Relaxed structures: I41/amd Sn(101) on R-3 MnTiO3(10-14)

4 cells of Sn(101) on 2 of MnTiO3(10-14), with [13-1] along [3-2-1-1]; the film is strained by +3.1% and −3.5% in the plane and +0.5% along its normal. The learned potential PET-MAD placed the film on the substrate, for up to three pairs of terminations. DFT then relaxed up to 6 Å on each side of the interface, with the rest of the substrate held and the rest of the film rigid, and the same atoms of each slab alone.

The interface (Mn28O84Sn40Ti28), relaxed in r2SCAN+rVV10:
180
Lattice="5.113 7.5555 0 -5.113 7.5555 0 0 0 46.08" pbc="T T F"
O -3.582 7.831 6.851
O 1.53 7.831 6.851
O -0.82 1.34 7.505
O 0.657 5.157 7.542
O -0.82 8.896 7.505
O 0.657 12.712 7.542
Ti 0.183 6.928 7.824
Ti 0.183 14.484 7.824
Mn 0.107 3.09 7.972
Mn 0.107 10.646 7.972
Ti -2.456 8.428 8.127
Ti 2.657 8.428 8.127
Mn -2.644 4.791 8.395
Mn 2.469 4.791 8.395
O -1.664 6.571 8.436
O 3.449 6.571 8.436
O -3.149 10.255 8.497
O 1.964 10.255 8.497
O -4.079 7.467 9.336
O 1.034 7.467 9.336
O -1.012 3.838 9.45
O -1.012 11.394 9.45
O -1.837 8.683 10.197
O 3.276 8.683 10.197
O 1.705 4.784 10.264
O 1.705 12.339 10.264
Mn -2.534 6.68 10.507
Mn 2.579 6.68 10.507
Ti -2.536 10.363 10.491
Ti 2.577 10.363 10.491
Mn 0.014 0.623 10.931
Ti 0.009 4.409 10.938
Mn 0.014 8.179 10.931
Ti 0.009 11.965 10.938
O 0.872 2.477 11.207
O -0.698 6.118 11.232
O 0.872 10.032 11.207
O -0.698 13.673 11.232
O -1.539 3.412 11.976
O -1.539 10.967 11.976
O -3.556 7.299 12.152
O 1.557 7.299 12.152
O 0.68 4.62 12.846
O 0.68 12.176 12.846
O -0.877 8.22 12.887
O 4.236 8.22 12.887
Mn 0 2.523 13.22
Ti 0 6.348 13.161
Mn 0 10.078 13.22
Ti 0 13.904 13.161
Mn -2.557 4.114 13.593
Mn 2.556 4.114 13.593
Ti -2.557 7.844 13.653
Ti 2.556 7.844 13.653
O -1.679 5.972 13.926
O 3.433 5.972 13.926
O -3.237 9.572 13.967
O 1.876 9.572 13.967
O -4.114 6.893 14.661
O 0.999 6.893 14.661
O -0.999 3.204 14.915
O -0.999 10.759 14.915
O -1.876 8.08 15.609
O 3.237 8.08 15.609
O 1.679 4.124 15.65
O 1.679 11.68 15.65
Ti -2.556 9.808 15.924
Ti 2.556 9.808 15.924
Mn -2.556 5.983 15.983
Mn 2.557 5.983 15.983
Mn 0 0.018 16.356
Ti 0 3.749 16.416
Mn 0 7.574 16.356
Ti 0 11.304 16.416
O 0.877 1.877 16.689
O -0.68 5.477 16.73
O 0.877 9.432 16.689
O -0.68 13.032 16.73
O -1.557 2.798 17.424
O -1.557 10.353 17.424
O -3.556 6.664 17.678
O 1.557 6.664 17.678
O 0.68 3.985 18.372
O -0.877 7.584 18.413
O 4.236 7.585 18.413
O 0.68 11.54 18.372
Mn 0 1.887 18.746
Ti 0 5.713 18.687
Mn 0 9.443 18.746
Ti 0 13.268 18.687
Mn -2.557 11.034 19.119
Mn 2.557 11.034 19.119
Ti -2.557 7.209 19.179
Ti 2.557 7.209 19.179
O -1.679 5.337 19.452
O 3.433 5.337 19.452
O -3.237 8.937 19.493
O 1.876 8.937 19.493
O -4.117 6.255 20.175
O 0.994 6.259 20.178
O -1.011 2.572 20.444
O -1.007 10.122 20.451
O -1.884 7.45 21.127
O 3.229 7.452 21.129
O 1.669 3.484 21.177
O 1.663 11.038 21.184
Mn -2.559 5.325 21.474
Mn 2.546 5.333 21.477
Ti -2.564 9.169 21.452
Ti 2.537 9.169 21.453
Ti -0.003 3.106 21.933
Mn -0.024 6.951 21.868
Mn -0.024 14.485 21.859
Ti -0.009 10.661 21.957
O -0.689 4.835 22.231
O -4.267 8.794 22.17
O 0.854 8.802 22.189
O -0.713 12.389 22.251
O -1.583 9.71 22.961
O 3.538 9.711 22.962
O -3.604 6.042 23.093
O 1.516 6.058 23.111
O 0.628 3.32 23.922
O -0.936 6.937 23.949
O 0.624 10.888 23.925
O 4.164 6.948 23.977
Mn -0.034 1.229 24.201
Ti -0.15 5.062 24.188
Ti -0.16 12.619 24.216
Mn -0.039 8.777 24.301
Ti -2.717 6.576 24.585
Ti 2.39 6.592 24.608
Mn 2.481 10.348 24.649
Mn -2.615 10.335 24.668
O -3.298 8.291 24.845
O -1.776 4.661 24.859
O 1.873 8.329 24.87
O -1.768 12.227 24.935
O 0.956 5.66 25.598
O 0.929 13.265 25.59
Sn -1.116 9.298 26.968
Sn 3.192 10.11 27.413
Sn 0.547 14.006 27.579
Sn 1.132 2.185 27.736
Sn 0.955 5.159 27.67
Sn -1.565 6.645 28.065
Sn 2.778 7.39 28.295
Sn 0.45 11.198 28.425
Sn -0.545 2.536 30.248
Sn 0.598 8.018 30.335
Sn -1.85 11.832 30.348
Sn -3.133 6.35 30.561
Sn 4.213 7.152 30.952
Sn 1.733 10.895 31.078
Sn 0.515 5.18 31.241
Sn -2.088 9.045 31.256
Sn 0.812 2.058 33.16
Sn -1.744 5.836 33.16
Sn 2.091 7.725 33.16
Sn -0.466 11.502 33.16
Sn 1.837 4.804 33.895
Sn -0.72 8.582 33.895
Sn 3.115 10.47 33.895
Sn 0.558 14.248 33.895
Sn -0.312 5.359 35.977
Sn 3.523 7.248 35.977
Sn -2.869 9.137 35.977
Sn 0.966 11.025 35.977
Sn -0.572 2.429 36.713
Sn -3.129 6.207 36.713
Sn 0.706 8.096 36.713
Sn -1.85 11.873 36.713
Sn 1.032 4.929 38.719
Sn -1.524 8.706 38.719
Sn 2.31 10.595 38.719
Sn -0.246 14.373 38.719
Sn 0.82 1.997 39.402
Sn -1.736 5.775 39.402
Sn 2.098 7.664 39.402
Sn -0.458 11.441 39.402

The strained slab of I41/amd Sn(101) alone (Sn40), relaxed in r2SCAN+rVV10:
40
Lattice="5.113 7.5555 0 -5.113 7.5555 0 0 0 25.6" pbc="T T F"
Sn -4.517 6.699 6.943
Sn -0.8 8.644 6.874
Sn 2.802 10.447 7.316
Sn 1.445 4.882 7.361
Sn -1.354 5.732 7.55
Sn 0.082 11.387 7.735
Sn 2.927 7.461 7.758
Sn -3.469 9.442 7.831
Sn 0.551 8.141 9.585
Sn -0.618 2.457 9.755
Sn -3.317 6.239 9.769
Sn -1.955 11.895 9.833
Sn 0.264 5.256 10.389
Sn 1.59 10.823 10.43
Sn 4.111 7.114 10.524
Sn -2.238 8.936 10.55
Sn 0.697 2.017 12.526
Sn -1.86 5.795 12.526
Sn 1.975 7.684 12.526
Sn -0.581 11.462 12.526
Sn 1.721 4.763 13.261
Sn -0.835 8.541 13.261
Sn 3 10.43 13.261
Sn 0.443 14.208 13.261
Sn -0.427 5.318 15.343
Sn 3.407 7.207 15.343
Sn -2.984 9.096 15.343
Sn 0.851 10.985 15.343
Sn -0.688 2.388 16.079
Sn -3.244 6.166 16.079
Sn 0.591 8.055 16.079
Sn -1.966 11.833 16.079
Sn 0.917 4.888 18.085
Sn -1.64 8.666 18.085
Sn 2.195 10.555 18.085
Sn -0.362 14.332 18.085
Sn 0.705 1.957 18.768
Sn -1.852 5.734 18.768
Sn 1.983 7.623 18.768
Sn -0.574 11.401 18.768
